Relaxed structures: Pnnm OsP2(010) on P63/mmc MoSe2(0001)

2 cells of OsP2(010) on 3 of MoSe2(0001), with [101] along [1-100]; the film is strained by −2.2% and −2.4% in the plane and +0.7% along its normal. The learned potential PET-MAD placed the film on the substrate, for up to three pairs of terminations. DFT then relaxed up to 6 Å on each side of the interface, with the rest of the substrate held and the rest of the film rigid, and the same atoms of each slab alone.

The strained slab of Pnnm OsP2(010) alone (16 Os and 32 P atoms), relaxed in r2SCAN+rVV10:
48
Lattice="0 5.733 0 -4.9649 -2.8665 0 0 0 35.84" pbc="T T F"
P -4.252 0.822 6.672
P -1.769 2.256 6.672
Os -3.844 2.981 7.646
Os -1.361 4.414 7.646
P -3.479 -0.517 8.266
P -0.996 0.916 8.266
P -3.482 2.356 9.729
P -1 3.789 9.729
Os -3.881 0.179 10.502
Os -1.398 1.613 10.502
P -4.28 -1.996 11.261
P -1.798 -0.563 11.261
P -4.274 0.864 12.704
P -1.791 2.297 12.704
Os -3.88 3.04 13.469
Os -1.397 4.473 13.469
P -3.481 -0.512 14.232
P -0.999 0.921 14.232
P -3.481 2.356 15.674
P -0.998 3.79 15.674
Os -3.878 0.176 16.436
Os -1.395 1.609 16.436
P -4.273 -2.002 17.201
P -1.791 -0.569 17.201
P -4.274 0.864 18.639
P -1.791 2.297 18.639
Os -3.88 3.04 19.404
Os -1.397 4.473 19.404
P -3.481 -0.512 20.166
P -0.999 0.921 20.166
P -3.481 2.356 21.609
P -0.998 3.79 21.609
Os -3.878 0.176 22.37
Os -1.395 1.609 22.37
P -4.273 -2.002 23.136
P -1.791 -0.569 23.136
P -4.279 0.873 24.574
P -1.796 2.307 24.574
Os -3.877 3.039 25.326
Os -1.394 4.472 25.326
P -3.478 -0.511 26.095
P -0.995 0.923 26.095
P -3.47 2.338 27.559
P -0.987 3.771 27.559
Os -3.849 0.132 28.173
Os -1.367 1.565 28.173
P -4.26 -2.027 29.144
P -1.778 -0.594 29.144
